Relaxed structures: P213 CoSi(110) on F-43m BP(110)

1 cell of CoSi(110) on 2 of BP(110), with [001] along [001]; the film is strained by +3.5% and +3.5% in the plane and −2.0% along its normal. The learned potential PET-MAD placed the film on the substrate, for up to three pairs of terminations. DFT then relaxed up to 6 Å on each side of the interface, with the rest of the substrate held and the rest of the film rigid, and the same atoms of each slab alone.

The strained slab of P213 CoSi(110) alone (16 Co and 16 Si atoms), relaxed in r2SCAN+rVV10:
32
Lattice="0 4.527 0 -6.4021 0 0 0 0 25.6" pbc="T T F"
Si -5.651 0.42 7.013
Si -3.161 1.378 7.568
Co -5.096 2.652 7.58
Co -2.661 3.678 8.201
Co -0.961 1.337 8.345
Si -0.446 3.553 8.845
Co -4.867 0.394 9.12
Si -4.175 2.741 9.608
Si -2.563 0.483 9.966
Si -6.399 1.312 10.524
Co -1.888 2.653 10.53
Co -5.771 3.638 11.177
Co -4.198 1.36 11.427
Co -1.662 0.391 12.049
Si -3.588 3.577 12.03
Si -0.97 2.742 12.616
Si -5.796 0.478 12.998
Co -5.092 2.657 13.539
Si -3.178 1.31 13.569
Co -2.571 3.634 14.174
Co -0.986 1.372 14.415
Co -4.882 0.389 15.06
Si -0.364 3.57 15.075
Si -4.202 2.737 15.631
Si -2.579 0.481 15.989
Co -1.889 2.661 16.483
Si -6.325 1.291 16.759
Co -5.796 3.596 17.237
Co -4.107 1.403 17.394
Co -1.66 0.378 18.015
Si -3.588 3.631 17.992
Si -1.098 2.674 18.575
